Relaxed crystal structures

MnOs2O6 (Pbcn), relaxed in r2SCAN+U:
{"group": "Pbcn", "cell": {"a": 13.478, "b": 5.686, "c": 5.102}, "sites": [["Mn", "4c", 0, 0.1536, 0.25], ["Os", "8d", 0.1656, 0.3488, 0.7706], ["O", "8d", 0.0928, 0.3922, 0.445], ["O", "8d", 0.0826, 0.1234, 0.9173], ["O", "8d", 0.2546, 0.1181, 0.603]]}

Li2Mn3SiO6 (P31m), relaxed in r2SCAN+U:
{"group": "P31m", "cell": {"a": 5.648, "c": 5.149}, "sites": [["Si", "1a", 0, 0, 0], ["Li", "2b", "1/3", "2/3", 1.0148], ["Mn", "3c", 0.3358, 0, 0.5054], ["O", "1a", 0, 0, 0.3234], ["O", "2b", "1/3", "2/3", 0.3846], ["O", "3c", 0.2771, 0, 0.9044]]}

Li8Mn3Si4O15 (Cm), relaxed in r2SCAN+U:
{"group": "Cm", "cell": {"a": 5.435, "b": 9.518, "c": 12.375, "beta": 97.61}, "sites": [["Mn", "2a", 0.665, 0, 0], ["Mn", "4b", 0.1597, 0.1675, 0.0098], ["Si", "2a", 0.053, 0, 0.2162], ["Si", "2a", 0.7962, 0, 0.4089], ["Si", "2a", 0.1946, 0, 0.6001], ["Si", "2a", 0.9056, 0, 0.7865], ["Li", "4b", 0.0631, 0.335, 0.2224], ["Li", "4b", 0.8131, 0.3253, 0.4136], ["Li", "4b", 0.176, 0.3242, 0.6], ["Li", "4b", 0.9313, 0.3212, 0.7913], ["O", "2a", 0.7587, 0, 0.168], ["O", "4b", 0.1909, 0.1417, 0.1805], ["O", "2a", 0.0644, 0, 0.3522], ["O", "4b", 0.6487, 0.1435, 0.3776], ["O", "2a", 0.8944, 0, 0.5425], ["O", "4b", 0.32, 0.1431, 0.567], ["O", "2a", 0.1783, 0, 0.7345], ["O", "4b", 0.7625, 0.1434, 0.7519], ["O", "2a", 0.9818, 0, 0.922], ["O", "4b", 0.9722, 0.3325, 0.9505]]}

Li8Mn3Si4O15 (Cmc21), relaxed in r2SCAN+U:
{"group": "Cmc2_1", "cell": {"a": 9.544, "b": 5.45, "c": 24.447}, "sites": [["Mn", "4a", 0, 0.8107, 0], ["Mn", "8b", 0.1655, 0.3143, 0.0026], ["Si", "4a", 0, 0.1442, 0.1069], ["Si", "4a", 0, 0.8305, 0.2034], ["Si", "4a", 0, 0.1706, 0.2994], ["Si", "4a", 0, 0.824, 0.3924], ["Li", "8b", 0.3346, 0.152, 0.11], ["Li", "8b", 0.3255, 0.8456, 0.2058], ["Li", "8b", 0.3241, 0.1524, 0.2987], ["Li", "8b", 0.3203, 0.8533, 0.3942], ["O", "4a", 0, 0.8636, 0.0836], ["O", "8b", 0.1414, 0.2918, 0.0887], ["O", "4a", 0, 0.1155, 0.1752], ["O", "8b", 0.1434, 0.6923, 0.188], ["O", "4a", 0, 0.8888, 0.2705], ["O", "8b", 0.1428, 0.306, 0.2829], ["O", "4a", 0, 0.113, 0.3668], ["O", "8b", 0.1434, 0.6937, 0.3749], ["O", "4a", 0, 0.8575, 0.4603], ["O", "8b", 0.331, 0.8542, 0.4737]]}

Li8Mn3Si4O15 (Cm), relaxed in r2SCAN+U:
{"group": "Cm", "cell": {"a": 5.473, "b": 9.506, "c": 24.447, "beta": 90.03}, "sites": [["Mn", "2a", 0.8107, 0, 0], ["Mn", "4b", 0.31, 0.166, 0.0055], ["Mn", "2a", 0.8117, 0, 0.7907], ["Mn", "4b", 0.3146, 0.1656, 0.7878], ["Si", "2a", 0.1425, 0, 0.1088], ["Si", "2a", 0.8277, 0, 0.2052], ["Si", "2a", 0.1684, 0, 0.3007], ["Si", "2a", 0.8269, 0, 0.3958], ["Si", "2a", 0.1681, 0, 0.491], ["Si", "2a", 0.8275, 0, 0.5863], ["Si", "2a", 0.1718, 0, 0.6798], ["Si", "2a", 0.1475, 0, 0.894], ["Li", "4b", 0.1513, 0.3351, 0.1118], ["Li", "4b", 0.8449, 0.3248, 0.2076], ["Li", "4b", 0.1497, 0.3243, 0.3024], ["Li", "4b", 0.8457, 0.3242, 0.3976], ["Li", "4b", 0.1505, 0.3249, 0.4925], ["Li", "4b", 0.8463, 0.3241, 0.5862], ["Li", "4b", 0.147, 0.3232, 0.6815], ["Li", "4b", 0.143, 0.3309, 0.8969], ["O", "2a", 0.865, 0, 0.0845], ["O", "4b", 0.2914, 0.1418, 0.0913], ["O", "2a", 0.1115, 0, 0.1771], ["O", "4b", 0.6898, 0.1436, 0.1897], ["O", "2a", 0.8869, 0, 0.2723], ["O", "4b", 0.305, 0.1434, 0.2849], ["O", "2a", 0.1089, 0, 0.3676], ["O", "4b", 0.6904, 0.1434, 0.3799], ["O", "2a", 0.8862, 0, 0.4627], ["O", "4b", 0.3048, 0.1434, 0.4751], ["O", "2a", 0.1092, 0, 0.5579], ["O", "4b", 0.6918, 0.1431, 0.5699], ["O", "2a", 0.8851, 0, 0.6537], ["O", "4b", 0.3038, 0.1437, 0.6626], ["O", "2a", 0.1362, 0, 0.7476], ["O", "4b", 0.152, 0.3353, 0.7608], ["O", "2a", 0.8599, 0, 0.8759], ["O", "4b", 0.2868, 0.142, 0.8732], ["O", "2a", 0.1527, 0, 0.9625], ["O", "4b", 0.1405, 0.3296, 0.9759]]}

Li8Mn3Si4O15 (Cm), relaxed in HSE06:
{"group": "Cm", "cell": {"a": 5.487, "b": 9.519, "c": 24.438, "beta": 90.02}, "sites": [["Mn", "2a", 0.8107, 0, 0], ["Mn", "4b", 0.3103, 0.1661, 0.0052], ["Mn", "2a", 0.8116, 0, 0.791], ["Mn", "4b", 0.3142, 0.1656, 0.7885], ["Si", "2a", 0.1428, 0, 0.1083], ["Si", "2a", 0.8298, 0, 0.2048], ["Si", "2a", 0.1692, 0, 0.3005], ["Si", "2a", 0.8288, 0, 0.3958], ["Si", "2a", 0.1688, 0, 0.4913], ["Si", "2a", 0.8293, 0, 0.5869], ["Si", "2a", 0.1724, 0, 0.6806], ["Si", "2a", 0.1471, 0, 0.8942], ["Li", "4b", 0.1519, 0.3352, 0.1116], ["Li", "4b", 0.8486, 0.3236, 0.208], ["Li", "4b", 0.1488, 0.3232, 0.303], ["Li", "4b", 0.8492, 0.3231, 0.3984], ["Li", "4b", 0.1497, 0.3239, 0.4935], ["Li", "4b", 0.8495, 0.323, 0.5875], ["Li", "4b", 0.145, 0.3218, 0.683], ["Li", "4b", 0.1429, 0.3309, 0.8975], ["O", "2a", 0.8662, 0, 0.084], ["O", "4b", 0.2911, 0.1413, 0.0906], ["O", "2a", 0.1117, 0, 0.1765], ["O", "4b", 0.6919, 0.1432, 0.1895], ["O", "2a", 0.8899, 0, 0.2717], ["O", "4b", 0.3059, 0.1431, 0.285], ["O", "2a", 0.1085, 0, 0.3673], ["O", "4b", 0.6922, 0.1431, 0.3802], ["O", "2a", 0.8892, 0, 0.4626], ["O", "4b", 0.3057, 0.1431, 0.4757], ["O", "2a", 0.1088, 0, 0.5581], ["O", "4b", 0.6934, 0.1428, 0.5707], ["O", "2a", 0.8879, 0, 0.6541], ["O", "4b", 0.3044, 0.1435, 0.6636], ["O", "2a", 0.1365, 0, 0.7484], ["O", "4b", 0.1511, 0.3351, 0.7623], ["O", "2a", 0.861, 0, 0.8759], ["O", "4b", 0.2861, 0.1415, 0.8734], ["O", "2a", 0.1519, 0, 0.9627], ["O", "4b", 0.1408, 0.3299, 0.9766]]}

Li8Mn3Si4O15 (P21), relaxed in r2SCAN+U:
{"group": "P2_1", "cell": {"a": 23.8, "b": 4.904, "c": 5.351, "beta": 96.41}, "sites": [["Li", "2a", 0.5351, -0.0018, 0.0778], ["Li", "2a", 0.6011, -0.0067, 0.6412], ["Si", "2a", 0.6634, 0.0039, 0.1506], ["Li", "2a", 0.7316, 0.9957, 0.6993], ["Mn", "2a", 0.7983, 0.9915, 0.2274], ["Li", "2a", 0.8662, 0.9963, 0.7649], ["Si", "2a", 0.9328, 0.0053, 0.2872], ["Li", "2a", -0.0002, 0.9964, 0.8309], ["Mn", "2a", 0.0666, 0.992, 0.3606], ["Li", "2a", 0.1343, 0.9965, 0.8972], ["Si", "2a", 0.2006, 0.0049, 0.4199], ["Li", "2a", 0.268, 0.9961, 0.9645], ["Mn", "2a", 0.333, 0.9931, 0.4996], ["Li", "2a", 0.4033, 1, 0.0307], ["Si", "2a", 0.4678, -0.0221, 0.571], ["O", "2a", 0.5313, 0.3963, 0.1413], ["O", "2a", 0.5884, 0.3966, 0.6088], ["O", "2a", 0.6647, 0.338, 0.1431], ["O", "2a", 0.7429, 0.3899, 0.6943], ["O", "2a", 0.799, 0.4123, 0.2844], ["O", "2a", 0.856, 0.3919, 0.7498], ["O", "2a", 0.933, 0.3386, 0.279], ["O", "2a", 0.0107, 0.3913, 0.8269], ["O", "2a", 0.067, 0.4125, 0.417], ["O", "2a", 0.124, 0.3922, 0.882], ["O", "2a", 0.2012, 0.3382, 0.4113], ["O", "2a", 0.279, 0.3906, 0.9579], ["O", "2a", 0.3362, 0.4133, 0.5507], ["O", "2a", 0.3928, 0.3915, 0.0161], ["O", "2a", 0.4781, 0.3174, 0.5457]]}

Li8Mn3Si4O15 (C2), relaxed in r2SCAN+U:
{"group": "C2", "cell": {"a": 9.412, "b": 4.496, "c": 15.041, "beta": 104.55}, "sites": [["Mn", "2a", 0, 0, 0], ["Mn", "4c", 0.3347, -0.0033, 0.2689], ["Si", "4c", 0.1673, 0.4999, 0.135], ["Si", "4c", 0.508, 0.4868, 0.4041], ["Li", "4c", 0.8337, 0.5, 0.0675], ["Li", "4c", 0.0019, 0.001, 0.2039], ["Li", "4c", 0.1732, 0.5001, 0.3399], ["Li", "4c", 0.3308, 0.0135, 0.4719], ["O", "4c", 0.1609, 0.7099, 0.223], ["O", "4c", 0.315, 0.2911, 0.1605], ["O", "4c", 0.1732, 0.7103, 0.0469], ["O", "4c", 0.0204, 0.2888, 0.1097], ["O", "4c", 0.5099, 0.7198, 0.3214], ["O", "4c", 0.6548, 0.2891, 0.4286], ["O", "4c", 0.3595, 0.2849, 0.3769], ["O", "2b", 0, 0.182, 0.5]]}
